Relaxed point defects in ZrTiZn4 (F-43m)

Each is one defect in a periodic cell, named by the atoms that it adds and removes. Nearby atoms may have rearranged, and its site needn't be the most stable one. Unless it was free, the lattice is the bulk crystal's, which may come from another functional.

One interstitial H atom (HTi8Zn32Zr8, net moment 20 μB), relaxed in r2SCAN with the lattice free:
49
Lattice="-7.2302 -0.0184 7.2302 0.01 7.2227 7.2218 -7.2218 7.2227 -0.01" pbc="T T T"
Zn -2.698 2.681 2.704
Zn -4.487 4.491 2.692
Zn -6.299 6.315 2.687
Zn -8.115 8.1 2.694
Zr -7.177 3.637 3.566
Zr -3.603 7.189 3.596
Zr -7.205 10.806 3.593
Zn -4.519 2.683 4.501
Zn -2.695 4.48 4.509
Zn -8.107 6.286 4.496
Zn -6.306 8.1 4.503
Ti -5.404 5.389 5.415
Ti -9.015 8.994 5.403
Zn -6.301 2.675 6.34
Zn -8.113 4.465 6.305
Zn -9.919 6.279 6.307
Zn -2.699 6.285 6.319
Zn -11.717 8.095 6.317
Zn -4.5 8.091 6.315
Zn -6.305 9.904 6.308
Zn -8.11 11.702 6.305
Zr -7.209 7.184 7.207
Zr -10.823 10.804 7.212
Zr -3.587 10.806 7.208
Zr -7.197 14.412 7.213
Zn -8.121 2.66 8.113
Zn -6.318 4.48 8.126
Zn -11.723 6.28 8.111
Zn -4.502 6.286 8.122
Zn -9.928 8.095 8.106
Zn -2.695 8.091 8.12
Zn -8.102 9.906 8.129
Zn -6.294 11.714 8.098
Ti -9.021 5.372 9.021
Ti -12.633 8.992 9.022
Ti -5.391 8.992 9.011
Ti -9.016 12.612 9.015
Zn -6.312 6.281 9.933
Zn -8.132 8.043 9.88
Zn -9.942 9.897 9.911
Zn -11.728 11.703 9.928
Zr -10.808 14.407 10.819
H -7.818 9.208 11.438
Zn -8.124 6.283 11.744
Zn -11.715 9.883 11.732
Zn -9.907 11.688 11.723
Zn -6.26 8.043 11.752
Ti -12.623 12.595 12.632
Ti -9.054 8.971 12.675
